Relaxed surfaces of Hf5Si3 (P63/mcm)

Miller indices refer to the conventional cell with roughly a = 7.8 Å, c = 5.5 Å. A slab's termination, or an adsorbate's site, needn't be the most stable one. Unless it was free, the lattice is the bulk crystal's, which may come from another functional.

A (11-22) slab (40 Hf and 24 Si atoms), relaxed in r2SCAN:
64
Lattice="9.5836 0 0 0 13.619 0 0 0 23.0056" pbc="T T F"
Si 6.474 0 7.66
Hf 1.66 1.717 7.843
Hf 1.66 11.902 7.843
Si 5.802 4.159 7.892
Si 5.802 9.46 7.892
Hf 7.765 2.322 8.012
Hf 3.072 4.523 8.03
Hf 3.072 9.096 8.03
Hf 7.765 11.297 8.012
Si 0.394 4.099 8.314
Si 0.394 9.52 8.314
Hf 5.573 6.809 8.365
Hf 0.643 6.809 8.47
Si 9.293 0 8.634
Hf 4.733 1.73 8.736
Hf 4.733 11.889 8.736
Si 3.148 6.809 9.625
Hf 7.902 5.082 9.805
Hf 7.902 8.536 9.805
Si 2.666 2.679 10.16
Si 2.666 10.94 10.16
Hf 9.462 2.227 10.324
Hf 9.462 11.392 10.324
Hf 2.321 0 10.395
Hf 7.048 0 10.43
Hf 4.673 4.588 10.391
Hf 4.673 9.031 10.391
Si 6.731 2.679 10.61
Si 6.731 10.94 10.61
Hf 1.511 5.073 10.946
Hf 1.511 8.546 10.946
Si 6.245 6.809 11.072
Si 9.51 0 11.934
Hf 4.661 1.736 12.059
Hf 4.661 11.883 12.059
Si 9.025 4.13 12.396
Si 9.025 9.489 12.396
Hf 1.498 2.221 12.615
Hf 3.851 6.809 12.611
Hf 8.707 6.809 12.576
Hf 1.498 11.398 12.615
Hf 6.294 4.583 12.682
Hf 6.294 9.036 12.682
Si 3.506 4.13 12.846
Si 3.506 9.488 12.846
Hf 7.853 1.727 13.201
Hf 7.853 11.892 13.201
Si 3.023 0 13.381
Hf 1.439 5.079 14.269
Hf 1.439 8.54 14.269
Si 6.462 6.809 14.372
Hf 5.528 0 14.536
Hf 0.599 0 14.64
Si 5.778 2.711 14.692
Si 5.778 10.908 14.692
Hf 3.1 2.286 14.976
Hf 7.99 4.487 14.993
Hf 7.99 9.132 14.993
Hf 3.1 11.333 14.976
Si 0.37 2.65 15.114
Si 0.37 10.969 15.114
Hf 4.511 5.093 15.163
Hf 4.511 8.526 15.163
Si 9.281 6.809 15.345

A (11-22) slab with CO added as an adsorbate (1 C, 40 Hf, 1 O and 24 Si atoms), relaxed in r2SCAN with the first 35 atoms held:
66
Lattice="9.5836 0 0 0 13.619 0 0 0 23.0056" pbc="T T F"
Si 6.474 0 6.41
Hf 1.66 1.717 6.593
Si 5.802 4.159 6.642
Si 5.802 9.46 6.642
Hf 1.66 11.902 6.593
Hf 7.765 2.322 6.762
Hf 3.072 4.523 6.78
Hf 3.072 9.096 6.78
Hf 7.765 11.297 6.762
Si 0.394 4.099 7.064
Hf 5.573 6.809 7.115
Si 0.394 9.52 7.064
Hf 0.643 6.809 7.22
Si 9.293 0 7.384
Hf 4.733 1.73 7.486
Hf 4.733 11.889 7.486
Si 3.148 6.809 8.375
Hf 7.902 5.082 8.555
Hf 7.902 8.536 8.555
Si 2.666 2.679 8.91
Si 2.666 10.94 8.91
Hf 2.321 0 9.145
Hf 9.462 2.227 9.074
Hf 4.673 4.588 9.141
Hf 4.673 9.031 9.141
Hf 9.462 11.392 9.074
Hf 7.048 0 9.18
Si 6.731 2.679 9.36
Si 6.731 10.94 9.36
Hf 1.511 5.073 9.696
Hf 1.511 8.546 9.696
Si 6.245 6.809 9.822
Si 9.51 0 10.684
Hf 4.661 1.736 10.809
Hf 4.661 11.883 10.809
Si 9.027 4.13 11.14
Si 9.027 9.489 11.14
Hf 8.708 6.809 11.275
Hf 1.495 2.216 11.364
Hf 6.292 4.603 11.43
Hf 3.88 6.809 11.39
Hf 6.292 9.016 11.43
Hf 1.495 11.403 11.364
Si 3.522 4.115 11.626
Si 3.522 9.504 11.626
Hf 7.856 1.723 11.957
Hf 7.856 11.896 11.957
Si 3.034 0 12.113
Hf 1.41 5.137 12.998
Hf 1.41 8.481 12.998
Si 6.646 6.809 13.184
Hf 5.533 0 13.286
Hf 0.613 0 13.396
Si 5.772 2.716 13.445
Si 5.772 10.903 13.445
C 2.935 6.809 13.607
Hf 3.124 2.242 13.712
Hf 8.003 4.392 13.734
Hf 8.003 9.227 13.734
Hf 3.124 11.377 13.712
Si 0.441 2.661 13.889
Si 0.441 10.958 13.889
Hf 4.492 5.211 13.967
Hf 4.492 8.408 13.967
Si 9.082 6.809 14.063
O 3.627 6.809 14.973
